Relaxed structures from a DFT study of these cases:
- an O vacancy with added H near the interface of amorphous HfO2 on amorphous In3GaZn2O8
- an O vacancy near the interface of amorphous HfO2 on amorphous In3GaZn2O8

They can include metastable forms and reference structures, such as a clean host or a free molecule. Learned potentials proposed many of the starting structures, and made any amorphous part.

A periodic cell (Ga10HHf40In30O159Zn20, charge +3), relaxed in r2SCAN:
260
Lattice="11 0 0 0 11 0 0 0 26.6804" pbc="T T T"
In 1.743 9.251 0.311
O 4.386 5.719 0.358
O 5.107 10.968 0.516
O 3.492 8.244 0.746
Ga 0.844 4.075 0.752
O 10.513 5.38 0.914
In 9.629 1.824 0.957
Zn 5.074 1.843 1.078
O 0.423 7.767 1.141
O 6.999 5.275 1.431
Zn 6.913 7.37 1.452
O 7.442 9.646 1.501
O 8.864 7.329 1.595
In 9.634 9.382 1.811
O 0.572 2.61 1.912
O 0.716 10.189 1.944
O 1.943 5.026 2.012
In 4.862 9.486 1.984
In 1.857 0.945 2.053
In 3.662 6.479 2.126
Zn 7.234 0.388 2.322
In 8.88 5.247 2.325
O 3.562 2.15 2.397
Ga 0.742 6.441 2.424
O 9.251 0.398 2.483
O 6.395 2.236 2.525
Zn 5.918 4.095 2.466
O 9.126 3.184 2.741
O 5.39 7.587 2.779
O 3.137 10.394 2.965
Zn 3.017 3.767 3.317
O 2.128 7.304 3.33
O 4.585 4.992 3.49
O 5.793 10.672 3.562
O 10.517 5.871 3.673
Zn 4.292 0.878 3.785
In 1.574 9.217 3.764
Zn 7.76 2.406 3.938
In 10.965 3.411 3.948
O 10.289 9.065 3.905
O 0.694 1.288 4.225
O 7.885 5.617 4.213
In 9.973 0.112 4.512
In 5.762 6.558 4.657
In 9.242 7.355 4.658
O 1.838 3.838 4.844
O 8.02 0.653 4.919
O 7.281 8.052 4.933
In 6.641 9.906 5.333
O 3.515 1.382 5.423
O 7.029 3.069 5.625
O 9.763 3.647 5.622
Ga 8.054 4.634 5.814
O 3.861 6.877 5.761
O 1.881 9.173 5.832
In 1.548 1.389 6.173
In 2.585 5.252 6.188
O 6.279 5.447 6.329
O 4.746 9.701 6.386
O 10.734 0.085 6.504
O 9.879 7.983 6.533
Ga 3.398 8.426 6.611
Ga 4.233 0.429 6.824
Zn 5.448 3.56 6.775
In 7.606 1.419 6.892
Zn 0.308 9.2 6.951
O 7.474 10.355 7.204
O 5.552 1.558 7.389
O 3.758 4.138 7.446
O 8.769 5.356 7.402
O 0.977 5.57 7.425
In 10.523 4.022 7.618
O 2.705 0.429 7.831
O 0.818 2.343 7.922
Ga 9.072 7.115 7.884
O 9.05 2.299 8.037
Zn 6.427 6.034 8.116
O 2.95 8.109 8.436
In 10.307 0.575 8.519
O 6.317 4.042 8.73
O 7.484 7.591 8.73
O 0.505 9.744 8.873
Zn 1.332 6.679 8.961
In 6.986 9.7 9.078
O 10.315 7.021 9.25
Zn 2.113 2.079 9.332
Zn 5.368 1.331 9.373
In 4.326 4.463 9.45
In 2.616 9.999 9.408
In 7.982 3.281 9.649
O 4.883 10.408 9.606
O 7.234 1.157 9.709
O 5.288 6.412 9.722
O 9.036 10.003 9.719
O 9.954 4.24 9.756
O 3.976 2.485 9.915
O 2.658 5.613 10.144
Ga 10.481 8.767 10.242
O 10.367 1.203 10.479
In 3.669 7.4 10.55
O 2.266 0.556 10.718
Ga 9.657 5.905 10.701
O 1.234 7.821 10.726
In 6.901 7.104 11.03
O 7.857 5.261 11.078
In 8.491 0.505 11.228
O 1.607 3.042 11.169
O 6.566 9.144 11.165
O 9.082 7.638 11.323
In 10.56 3.029 11.513
O 3.414 9.168 11.569
Ga 5.047 10.168 11.564
O 8.44 2.675 11.748
Zn 0.711 0.378 11.794
In 3.526 1.957 11.94
In 2.063 4.857 12.025
O 10.798 9.669 12.029
O 10.708 5.206 12.122
O 5.412 0.935 12.248
O 4.024 4.057 12.205
O 5.112 6.835 12.446
Zn 7.592 4.083 12.609
In 1.374 8.367 12.742
O 10.803 1.528 13.097
In 9.082 8.781 13.083
O 8.107 10.725 13.093
Ga 4.839 5.231 13.308
O 2.148 6.467 13.429
O 2.564 1.019 13.564
O 5.103 9.912 13.641
Zn 5.705 8.102 13.843
O 6.391 4.426 13.922
O 10.643 7.609 13.919
O 7.547 7.674 13.882
O 1.199 3.967 13.971
Hf 0.005 5.631 14.092
Hf 6.3 0.455 14.221
Zn 3.311 10.407 14.341
Zn 9.684 0.736 14.548
Hf 1.143 2.059 14.66
O 2.196 8.796 14.703
O 5.186 1.984 15.113
O 9.307 5.227 15.059
O 4.138 5.322 15.059
O 0.404 0.012 15.388
O 8.012 0.558 15.413
Zn 7.88 6.628 15.403
Hf 3.109 7.08 15.43
O 10.334 2.472 15.521
O 4.86 8.002 15.633
H 0.519 7.231 15.701
Hf 5.687 3.953 15.856
O 0.99 6.378 15.871
O 5.783 10.755 16.14
O 2.401 2.36 16.225
O 3.059 10.72 16.3
O 7.401 2.908 16.437
Hf 9.236 3.772 16.516
O 6.686 5.551 16.498
Hf 1.277 9.858 16.674
Hf 4.296 1.192 16.863
O 7.686 7.956 16.976
Hf 5.83 8.948 17.186
Hf 7.771 0.968 17.338
O 4.493 3.455 17.391
O 2.599 7.723 17.357
O 10.813 8.255 17.373
O 0.227 4.297 17.513
O 9.476 10.758 17.69
Hf 2.083 3.337 17.919
Hf 0.861 6.54 18.027
O 8.795 4.921 18.098
O 9.252 2.218 18.184
O 5.918 1.302 18.288
Hf 9.038 8.839 18.334
Hf 7.093 6.077 18.417
O 5.381 7.432 18.478
O 4.517 9.91 18.511
O 7.222 10.053 18.475
O 1.264 10.75 18.472
O 3.339 1.83 18.682
O 2.27 5.178 18.832
O 0.861 2.24 19.09
Hf 10.489 0.625 19.252
O 6.05 4.767 19.328
Hf 10.135 3.772 19.445
Hf 5.227 2.997 19.489
O 8.383 7.273 19.528
Hf 3.701 8.166 19.462
O 10.736 5.907 19.612
O 1.538 7.685 19.738
O 10.075 9.501 19.963
Hf 5.915 10.729 20.042
Hf 2.507 0.684 20.148
O 6.84 2.394 20.485
O 8.695 4.548 20.646
O 4.522 1.047 20.741
O 9.829 2.019 20.682
O 2.706 9.718 20.738
Hf 1.59 5.754 20.817
O 3.664 6.602 20.757
O 5.087 9.064 20.918
O 0.619 0.218 21.02
O 0.503 4.013 21.087
O 4.295 3.709 21.164
Hf 9.313 6.368 21.209
Hf 0.697 9.1 21.241
O 7.37 10.635 21.353
O 2.293 1.943 21.745
O 0.154 6.99 21.924
Hf 7.548 3.454 21.966
Hf 0.291 2.141 22.143
O 8.042 7.621 22.125
Hf 4.466 5.494 22.309
O 6.467 5.179 22.389
Hf 3.924 9.128 22.646
Hf 4.165 2.151 22.689
O 2.307 5.634 22.657
Hf 8.211 9.538 22.696
O 1.984 8.577 22.843
O 10.235 9.405 22.796
O 4.202 0.031 23.125
O 8.909 5.36 23.06
O 6.229 2.35 23.214
O 8.962 2.603 23.249
O 4.856 7.373 23.302
O 0.602 0.677 23.742
O 4.08 4.034 23.666
O 0.479 3.259 23.838
Hf 7.286 6.585 23.836
Hf 1.38 6.903 23.924
O 7.288 8.649 24.293
O 8.639 10.928 24.251
O 3.229 1.825 24.576
Hf 9.759 4.207 24.559
Hf 7.543 1.696 24.675
Hf 10.517 10.248 24.728
O 6.147 0.193 24.92
O 10.952 5.912 24.931
O 3.778 9.184 24.867
O 5.772 5.777 25.003
O 2.825 6.314 25.122
Hf 4.141 0.11 25.286
Hf 1.2 1.881 25.301
O 0.608 8.51 25.267
O 8.055 3.51 25.453
O 8.432 6.24 25.492
Hf 3.881 4.3 25.64
Hf 4.523 7.374 25.633
Hf 7.283 9.9 26.113
O 10.867 0.548 26.228
O 10.607 3.108 26.198
O 9.296 9.145 26.23
O 2.183 3.501 26.302
Zn 6.773 4.655 26.312
O 5.316 3.116 26.353
Hf 10.037 7.111 26.383
O 2.406 0.298 26.528
O 7.945 0.963 26.633
O 6.071 8.274 26.589

A periodic cell (Ga10HHf40In30O159Zn20, net moment 1 μB), relaxed in r2SCAN:
260
Lattice="11 0 0 0 11 0 0 0 26.6804" pbc="T T T"
O 4.355 5.721 0.323
In 1.734 9.249 0.29
O 5.079 10.976 0.5
Ga 0.829 4.071 0.741
O 3.489 8.245 0.719
O 10.495 5.373 0.891
In 9.615 1.82 0.95
Zn 5.065 1.847 1.08
O 0.421 7.752 1.114
O 6.992 5.274 1.418
Zn 6.903 7.372 1.426
O 7.425 9.648 1.474
O 8.854 7.326 1.558
In 9.626 9.371 1.805
O 0.556 2.602 1.892
O 0.71 10.18 1.922
O 1.935 5.024 1.996
In 4.856 9.493 1.975
In 1.844 0.944 2.066
In 3.665 6.478 2.108
Zn 7.234 0.378 2.34
In 8.875 5.252 2.325
O 3.557 2.149 2.402
Ga 0.742 6.444 2.414
O 9.243 0.389 2.477
O 6.402 2.233 2.518
Zn 5.931 4.093 2.481
O 9.119 3.186 2.744
O 5.391 7.588 2.755
O 3.134 10.394 2.961
Zn 3.019 3.773 3.325
O 2.132 7.316 3.301
O 4.588 4.999 3.475
O 5.793 10.669 3.563
O 10.515 5.877 3.662
Zn 4.287 0.871 3.8
In 1.568 9.22 3.775
O 10.283 9.059 3.897
Zn 7.754 2.41 3.961
In 10.965 3.411 3.966
O 0.706 1.284 4.219
O 7.881 5.613 4.218
In 9.975 0.109 4.523
In 5.764 6.566 4.665
In 9.245 7.357 4.688
O 1.848 3.85 4.85
O 8.024 0.667 4.943
O 7.279 8.067 4.916
O 3.53 1.384 5.444
In 6.653 9.923 5.359
O 9.772 3.656 5.645
O 7.037 3.077 5.656
Ga 8.066 4.641 5.835
O 3.865 6.881 5.752
O 1.884 9.165 5.841
In 1.557 1.377 6.189
In 2.602 5.243 6.226
O 6.297 5.463 6.349
O 4.753 9.708 6.387
O 10.735 0.102 6.519
O 9.884 7.998 6.558
Ga 3.409 8.427 6.623
Zn 5.474 3.571 6.841
Ga 4.252 0.437 6.855
In 7.634 1.438 6.945
Zn 0.318 9.219 6.975
O 7.486 10.367 7.234
O 5.569 1.566 7.422
O 8.79 5.367 7.419
O 0.985 5.573 7.444
O 3.79 4.169 7.504
In 10.529 4.024 7.67
O 2.716 0.408 7.847
O 0.841 2.346 7.937
Ga 9.114 7.111 7.926
O 9.059 2.337 8.105
Zn 6.439 6.037 8.144
O 2.975 8.099 8.446
In 10.329 0.605 8.555
O 6.348 4.06 8.791
O 7.518 7.587 8.758
O 0.525 9.765 8.882
Zn 1.374 6.694 8.977
In 7.031 9.705 9.121
O 10.369 7.039 9.279
Zn 5.404 1.313 9.414
Zn 2.114 2.063 9.37
In 2.639 9.978 9.441
In 4.342 4.449 9.536
O 4.916 10.39 9.622
O 9.072 10.042 9.746
O 7.265 1.181 9.755
In 8 3.337 9.784
O 10.009 4.27 9.81
O 5.315 6.402 9.755
O 3.99 2.453 9.914
O 2.664 5.637 10.176
Ga 10.511 8.798 10.267
O 10.432 1.236 10.513
In 3.71 7.395 10.605
O 2.29 0.534 10.743
O 1.283 7.896 10.741
Ga 9.758 5.932 10.783
In 6.957 7.071 11.039
O 1.64 3.022 11.192
O 7.972 5.274 11.209
O 6.597 9.106 11.173
In 8.553 0.568 11.269
O 9.13 7.677 11.332
In 10.602 3.061 11.6
O 3.466 9.16 11.614
Ga 5.094 10.133 11.591
Zn 0.746 0.388 11.841
O 8.495 2.706 11.813
In 3.548 1.95 11.954
O 4.035 4.08 12.116
In 2.048 4.86 12.063
O 10.812 9.691 12.067
O 10.854 5.27 12.177
O 5.408 0.897 12.258
O 5.223 6.824 12.472
In 1.365 8.361 12.781
Zn 8.079 4.246 12.941
In 9.094 8.793 13.101
O 8.071 10.7 13.062
O 10.792 1.503 13.152
Ga 4.969 5.165 13.223
O 2.204 6.478 13.445
O 2.584 0.994 13.575
O 5.181 9.859 13.682
O 6.404 4.199 13.801
O 10.651 7.575 13.913
O 1.204 3.92 13.959
O 7.651 7.651 14.014
Zn 5.791 8.024 13.952
Hf 6.337 0.43 14.211
Hf 0.058 5.667 14.31
Zn 3.363 10.376 14.341
O 9.286 4.624 14.471
Zn 9.754 0.676 14.658
Hf 1.156 2.046 14.668
O 2.239 8.779 14.703
O 4.266 5.312 14.979
O 5.192 1.962 15.078
O 8.052 0.446 15.407
Hf 3.072 6.974 15.374
O 0.448 10.91 15.368
Zn 8.284 6.709 15.525
O 10.409 2.359 15.69
O 4.847 7.975 15.67
Hf 5.773 3.94 15.751
O 1.341 6.003 15.942
H 9.801 6.207 16.129
O 2.444 2.386 16.206
O 5.823 10.781 16.174
O 3.094 10.742 16.298
O 7.449 2.819 16.357
Hf 9.224 3.79 16.403
O 6.916 5.484 16.358
Hf 1.351 9.767 16.656
Hf 4.316 1.241 16.831
O 7.638 7.969 17.019
Hf 5.79 8.943 17.173
Hf 7.76 0.923 17.321
O 4.609 3.439 17.329
O 2.534 7.825 17.339
O 10.797 8.282 17.397
O 0.126 4.217 17.515
O 9.465 10.716 17.667
Hf 2.002 3.348 17.876
Hf 0.81 6.545 17.851
O 8.693 4.752 18.119
O 9.206 2.14 18.215
O 5.911 1.298 18.3
Hf 7.087 6.051 18.325
Hf 9.025 8.828 18.333
O 5.33 7.402 18.438
O 4.495 9.903 18.523
O 7.213 10.051 18.508
O 1.27 10.715 18.461
O 3.327 1.903 18.667
O 2.226 5.171 18.777
O 0.84 2.204 19.066
Hf 10.473 0.601 19.217
O 6.008 4.806 19.293
Hf 5.215 3.018 19.434
Hf 10.065 3.725 19.397
Hf 3.648 8.157 19.406
O 10.703 5.886 19.533
O 8.357 7.21 19.482
O 1.502 7.688 19.716
O 10.019 9.491 19.986
Hf 5.896 10.723 20.03
Hf 2.492 0.683 20.088
O 6.808 2.428 20.482
O 4.498 1.044 20.716
O 9.813 1.976 20.678
O 8.686 4.52 20.662
Hf 1.542 5.752 20.719
O 3.632 6.593 20.703
O 2.701 9.713 20.72
O 5.079 9.051 20.908
O 0.62 0.203 20.991
O 0.471 4.001 21.048
O 4.28 3.709 21.133
Hf 9.3 6.347 21.147
Hf 0.693 9.086 21.197
O 7.33 10.652 21.375
O 2.28 1.94 21.705
O 0.121 6.982 21.886
Hf 7.51 3.466 21.965
Hf 0.286 2.141 22.097
O 8.038 7.611 22.085
Hf 4.421 5.494 22.251
O 6.431 5.188 22.37
Hf 4.143 2.15 22.648
O 2.27 5.626 22.585
Hf 3.909 9.13 22.606
Hf 8.213 9.526 22.66
O 1.968 8.566 22.814
O 10.236 9.398 22.782
O 8.879 5.353 23.046
O 4.183 0.034 23.104
O 6.197 2.348 23.215
O 8.927 2.598 23.242
O 4.825 7.367 23.274
O 4.05 4.041 23.629
O 0.595 0.672 23.72
O 0.449 3.251 23.811
Hf 7.273 6.58 23.802
Hf 1.359 6.883 23.862
O 8.628 10.916 24.23
O 7.286 8.643 24.256
Hf 9.735 4.201 24.537
O 3.213 1.833 24.55
Hf 7.53 1.69 24.654
Hf 10.511 10.239 24.701
O 3.767 9.189 24.844
O 6.135 0.182 24.902
O 10.939 5.902 24.9
O 5.765 5.778 24.986
O 2.812 6.306 25.065
O 0.596 8.499 25.242
Hf 4.125 0.114 25.262
Hf 1.178 1.877 25.279
O 8.031 3.508 25.439
O 8.422 6.242 25.466
Hf 3.862 4.295 25.603
Hf 4.504 7.372 25.6
Hf 7.281 9.894 26.086
O 10.847 0.545 26.202
O 10.588 3.103 26.178
O 9.288 9.139 26.206
O 5.29 3.114 26.337
O 2.16 3.509 26.272
Zn 6.752 4.654 26.302
Hf 10.032 7.105 26.357
O 2.388 0.299 26.496
O 6.067 8.266 26.546
O 7.938 0.959 26.606

A periodic cell (Ga10HHf40In30O159Zn20, charge +1), relaxed in r2SCAN:
260
Lattice="11 0 0 0 11 0 0 0 26.6804" pbc="T T T"
O 4.368 5.755 0.338
In 1.731 9.258 0.276
O 5.095 0.002 0.5
Ga 0.839 4.089 0.741
O 3.486 8.271 0.726
O 10.509 5.399 0.912
In 9.633 1.837 0.95
Zn 5.093 1.866 1.082
O 0.407 7.791 1.129
O 7.017 5.29 1.418
Zn 6.905 7.375 1.423
O 7.421 9.682 1.488
O 8.851 7.348 1.579
In 9.616 9.394 1.798
O 0.589 2.614 1.906
O 0.702 10.222 1.905
In 1.89 0.96 1.976
O 1.946 5.06 1.975
In 4.877 9.511 1.961
In 3.661 6.514 2.116
Zn 7.231 0.414 2.342
In 8.889 5.266 2.344
O 3.582 2.161 2.411
Ga 0.735 6.459 2.41
O 9.244 0.413 2.478
O 6.437 2.271 2.512
Zn 5.928 4.117 2.45
O 9.152 3.201 2.758
O 5.394 7.611 2.762
O 3.133 10.414 2.923
Zn 3.03 3.802 3.283
O 2.117 7.346 3.297
O 4.604 5.021 3.464
O 5.777 10.704 3.561
O 10.508 5.923 3.669
In 1.541 9.258 3.706
Zn 4.239 0.864 3.83
O 10.264 9.084 3.892
Zn 7.763 2.454 3.969
In 10.996 3.379 3.984
O 7.886 5.618 4.238
O 0.688 1.272 4.263
In 9.947 0.121 4.516
In 5.766 6.577 4.664
In 9.241 7.373 4.68
O 1.858 3.942 4.779
O 8.003 0.688 4.929
O 7.283 8.088 4.89
In 6.636 9.935 5.334
O 3.49 1.337 5.488
O 9.773 3.631 5.635
O 7.038 3.095 5.675
O 3.832 6.908 5.684
O 1.852 9.311 5.764
Ga 8.073 4.65 5.855
In 1.532 1.147 6.227
In 2.603 5.256 6.214
O 6.305 5.505 6.366
O 4.747 9.7 6.356
O 10.655 0.024 6.523
Ga 3.35 8.463 6.532
O 9.901 7.921 6.569
Ga 4.255 0.41 6.897
In 7.635 1.431 6.938
Zn 5.483 3.585 6.869
Zn 0.321 9.159 6.98
O 7.484 10.356 7.206
O 5.572 1.565 7.405
O 8.809 5.297 7.45
O 3.81 4.227 7.508
O 0.993 5.517 7.454
In 10.561 3.959 7.655
O 2.733 0.307 7.905
O 0.833 2.239 7.919
Ga 9.142 7.032 7.947
O 9.069 2.303 8.104
Zn 6.345 6.06 8.171
O 2.818 8.093 8.271
In 10.31 0.552 8.566
O 6.321 4.074 8.804
O 7.53 7.545 8.756
Zn 1.444 6.721 8.942
O 0.497 9.736 8.873
In 7.027 9.668 9.084
Zn 2.14 1.932 9.329
O 10.399 6.981 9.304
Zn 5.418 1.31 9.402
In 2.643 9.805 9.517
In 4.306 4.462 9.561
O 4.992 10.377 9.584
O 7.282 1.171 9.724
In 7.986 3.328 9.763
O 10.02 4.218 9.796
O 5.257 6.441 9.82
O 9.055 9.98 9.751
O 3.991 2.432 9.877
O 2.635 5.679 10.198
Ga 10.507 8.758 10.26
O 10.423 1.119 10.545
O 2.304 0.454 10.742
Ga 9.769 5.854 10.805
O 1.277 7.995 10.762
In 6.989 7.061 10.981
O 1.646 2.97 11.119
In 3.745 7.213 11.11
O 7.963 5.233 11.171
O 6.681 9.116 11.199
In 8.504 0.505 11.259
O 9.16 7.608 11.349
In 10.6 2.976 11.519
O 3.561 9.177 11.559
Ga 5.16 10.143 11.55
O 8.483 2.661 11.793
Zn 0.779 0.326 11.871
In 3.545 1.938 11.914
O 4.06 4.106 12.026
In 2.019 4.809 12.029
O 5.449 0.912 12.244
O 10.818 5.12 12.226
O 10.778 9.661 12.203
O 5.405 6.767 12.543
In 1.215 8.202 12.846
Zn 7.957 4.176 12.902
In 9.115 8.676 13.133
O 8.165 10.69 13.121
O 10.824 1.528 13.158
O 2.64 6.617 13.158
Ga 4.932 5.118 13.258
O 2.587 1.022 13.552
O 5.18 9.895 13.681
O 6.298 4.053 13.825
O 1.451 3.941 13.872
O 10.632 7.27 13.938
Zn 5.792 8.073 13.974
Hf 6.327 0.481 14.219
O 7.645 7.814 14.181
Zn 3.326 10.359 14.276
Zn 9.702 0.517 14.389
Hf 10.934 5.282 14.415
O 8.919 4.833 14.468
Hf 1.163 2.079 14.68
O 2.12 8.794 14.689
O 4.253 5.324 15.007
O 5.133 1.929 15.141
Hf 3.058 7.005 15.341
O 8.09 0.705 15.353
O 10.598 3.183 15.427
O 0.368 0.115 15.45
Zn 8.257 6.603 15.474
O 4.816 7.997 15.669
Hf 5.69 3.92 15.796
O 1.356 5.965 15.858
O 3.084 10.691 16.246
O 5.914 10.775 16.171
O 2.406 2.325 16.256
H 9.833 5.973 16.255
O 6.936 5.412 16.413
O 7.334 2.847 16.476
Hf 9.042 3.913 16.497
Hf 1.298 9.79 16.64
Hf 4.282 1.165 16.879
O 7.635 7.913 17.046
Hf 5.809 8.939 17.171
Hf 7.758 0.936 17.298
O 2.498 7.832 17.292
O 10.782 8.276 17.349
O 4.496 3.468 17.366
O 0.205 4.298 17.657
O 9.447 10.723 17.664
Hf 0.808 6.502 17.803
Hf 2.074 3.378 17.904
O 9.306 2.201 18.044
O 8.687 4.808 18.229
O 5.913 1.297 18.308
Hf 9.027 8.819 18.335
Hf 7.051 6.096 18.366
O 5.31 7.417 18.437
O 1.283 10.705 18.441
O 4.489 9.938 18.48
O 7.213 10.035 18.505
O 3.351 1.874 18.687
O 2.279 5.24 18.787
O 0.9 2.198 19.076
Hf 10.504 0.618 19.18
O 5.987 4.818 19.31
Hf 10.12 3.759 19.409
Hf 3.625 8.19 19.398
Hf 5.217 3.019 19.45
O 8.334 7.237 19.518
O 10.713 5.943 19.562
O 1.508 7.728 19.713
O 10.041 9.5 19.964
Hf 5.906 10.737 20.025
Hf 2.496 0.706 20.118
O 6.834 2.451 20.469
O 9.821 1.987 20.612
O 4.515 1.065 20.735
O 8.742 4.529 20.717
Hf 1.557 5.799 20.711
O 3.639 6.651 20.727
O 2.702 9.738 20.725
O 5.071 9.076 20.884
O 0.612 0.223 20.98
O 0.508 4.012 21.039
O 4.284 3.721 21.144
Hf 9.308 6.376 21.162
Hf 0.694 9.103 21.196
O 7.334 10.673 21.373
O 2.279 1.948 21.732
O 0.129 7.011 21.907
Hf 7.509 3.493 21.96
Hf 0.274 2.155 22.081
O 8.035 7.639 22.103
Hf 4.425 5.515 22.256
O 6.436 5.215 22.372
O 2.277 5.648 22.587
Hf 3.916 9.142 22.6
Hf 4.152 2.167 22.659
Hf 8.208 9.551 22.669
O 1.975 8.589 22.821
O 10.229 9.425 22.781
O 4.196 0.042 23.108
O 8.884 5.399 23.078
O 6.207 2.367 23.217
O 8.946 2.619 23.217
O 4.841 7.391 23.282
O 4.059 4.061 23.641
O 0.593 0.693 23.711
O 0.457 3.269 23.802
Hf 7.271 6.61 23.811
Hf 1.363 6.902 23.861
O 8.634 10.942 24.236
O 7.283 8.674 24.274
Hf 9.75 4.222 24.526
Hf 7.544 1.711 24.648
O 3.219 1.842 24.554
Hf 10.515 10.263 24.696
O 6.144 0.212 24.907
O 10.942 5.923 24.915
O 3.763 9.206 24.852
O 5.765 5.799 24.995
O 2.819 6.328 25.074
O 0.594 8.52 25.243
Hf 4.136 0.128 25.259
Hf 1.185 1.908 25.259
O 8.047 3.53 25.425
O 8.407 6.283 25.495
Hf 3.875 4.328 25.615
Hf 4.508 7.396 25.606
Hf 7.282 9.923 26.095
O 10.863 0.577 26.196
O 10.602 3.134 26.187
O 9.292 9.169 26.22
O 2.176 3.519 26.278
Zn 6.778 4.683 26.294
O 5.303 3.154 26.362
Hf 10.028 7.124 26.365
O 2.4 0.315 26.507
O 7.95 0.988 26.61
O 6.06 8.3 26.57
